Relaxed structures: Sc2SSe2

In Sc2SSe2, every Sc atom was replaced by Al, Y or In. Each began in the structure of Sc2SSe2, and the atoms and the lattice relaxed within its symmetry.

Sc2SSe2 (C2/m), relaxed in r2SCAN+D3(BJ) (our DFT code):
{"group": "C2/m", "cell": {"a": 6.474, "b": 11.377, "c": 6.431, "beta": 107.17}, "sites": [["S", "4i", 0.2279, 0.5, 0.2331], ["Sc", "2a", 0, 0, 0], ["Sc", "2d", 0, 0.5, 0.5], ["Sc", "4g", 0, 0.3371, 0], ["Se", "8j", 0.2418, 0.1649, 0.2546]]}

Sc2SSe2 (C2/m), relaxed in LDA (CP2K):
{"group": "C2/m", "cell": {"a": 6.353, "b": 11.171, "c": 6.319, "beta": 106.96}, "sites": [["S", "4i", 0.2303, 0.5, 0.2344], ["Sc", "2a", 0, 0, 0], ["Sc", "2d", 0, 0.5, 0.5], ["Sc", "4g", 0, 0.337, 0], ["Se", "8j", 0.2406, 0.1661, 0.2581]]}

Al2SSe2 (C2/m), relaxed in r2SCAN (our DFT code):
{"group": "C2/m", "cell": {"a": 6.225, "b": 11.024, "c": 6.24, "beta": 107.66}, "sites": [["Al", "2a", 0, 0, 0], ["Al", "2d", 0, 0.5, 0.5], ["Al", "4g", 0, 0.3552, 0], ["S", "4i", 0.2277, 0.5, 0.2439], ["Se", "8j", 0.2483, 0.1601, 0.2358]]}

Al2SSe2 (C2/m), relaxed in PBEsol (our DFT code):
{"group": "C2/m", "cell": {"a": 6.182, "b": 10.919, "c": 6.203, "beta": 107.53}, "sites": [["Al", "2a", 0, 0, 0], ["Al", "2d", 0, 0.5, 0.5], ["Al", "4g", 0, 0.3537, 0], ["S", "4i", 0.2301, 0.5, 0.2445], ["Se", "8j", 0.2468, 0.1617, 0.2387]]}

Al2SSe2 (C2/m), relaxed in LDA (CP2K):
{"group": "C2/m", "cell": {"a": 6.142, "b": 10.841, "c": 6.152, "beta": 107.52}, "sites": [["Al", "2a", 0, 0, 0], ["Al", "2d", 0, 0.5, 0.5], ["Al", "4g", 0, 0.3537, 0], ["S", "4i", 0.2295, 0.5, 0.2441], ["Se", "8j", 0.2468, 0.1618, 0.2391]]}

In2SSe2 (C2/m), relaxed in r2SCAN (our DFT code):
{"group": "C2/m", "cell": {"a": 6.713, "b": 11.916, "c": 6.711, "beta": 107.62}, "sites": [["In", "2a", 0, 0, 0], ["In", "2d", 0, 0.5, 0.5], ["In", "4g", 0, 0.3499, 0], ["S", "4i", 0.2314, 0.5, 0.2457], ["Se", "8j", 0.2489, 0.1612, 0.2384]]}

In2SSe2 (C2/m), relaxed in PBEsol (our DFT code):
{"group": "C2/m", "cell": {"a": 6.667, "b": 11.809, "c": 6.672, "beta": 107.64}, "sites": [["In", "2a", 0, 0, 0], ["In", "2d", 0, 0.5, 0.5], ["In", "4g", 0, 0.35, 0], ["S", "4i", 0.2339, 0.5, 0.2462], ["Se", "8j", 0.2486, 0.1623, 0.2401]]}

In2SSe2 (C2/m), relaxed in r2SCAN+D3(BJ) (our DFT code):
{"group": "C2/m", "cell": {"a": 6.667, "b": 11.811, "c": 6.656, "beta": 107.65}, "sites": [["In", "2a", 0, 0, 0], ["In", "2d", 0, 0.5, 0.5], ["In", "4g", 0, 0.3487, 0], ["S", "4i", 0.2335, 0.5, 0.2465], ["Se", "8j", 0.2483, 0.1623, 0.2413]]}

In2SSe2 (C2/m), relaxed in LDA (CP2K):
{"group": "C2/m", "cell": {"a": 6.621, "b": 11.699, "c": 6.611, "beta": 107.61}, "sites": [["In", "2a", 0, 0, 0], ["In", "2d", 0, 0.5, 0.5], ["In", "4g", 0, 0.3491, 0], ["S", "4i", 0.2341, 0.5, 0.2459], ["Se", "8j", 0.2478, 0.163, 0.2421]]}

Y2SSe2 (C2/m), held on the lattice of Sc2SSe2, relaxed in r2SCAN (our DFT code):
{"group": "C2/m", "cell": {"a": 6.522, "b": 11.454, "c": 6.485, "beta": 107.19}, "sites": [["S", "4i", 0.2425, 0.5, 0.2437], ["Se", "8j", 0.2397, 0.1702, 0.2695], ["Y", "2a", 0, 0, 0], ["Y", "2d", 0, 0.5, 0.5], ["Y", "4g", 0, 0.335, 0]]}

Y2SSe2 (C2/m), held on the lattice of Sc2SSe2, relaxed in PBEsol (our DFT code):
{"group": "C2/m", "cell": {"a": 6.421, "b": 11.291, "c": 6.393, "beta": 107.0}, "sites": [["S", "4i", 0.2468, 0.5, 0.2477], ["Se", "8j", 0.2383, 0.1718, 0.2739], ["Y", "2a", 0, 0, 0], ["Y", "2d", 0, 0.5, 0.5], ["Y", "4g", 0, 0.336, 0]]}

Y2SSe2 (C2/m), held on the lattice of Sc2SSe2, relaxed in LDA (CP2K):
{"group": "C2/m", "cell": {"a": 6.352, "b": 11.172, "c": 6.319, "beta": 106.98}, "sites": [["S", "4i", 0.2484, 0.5, 0.2494], ["Se", "8j", 0.2379, 0.172, 0.2749], ["Y", "2a", 0, 0, 0], ["Y", "2d", 0, 0.5, 0.5], ["Y", "4g", 0, 0.3362, 0]]}
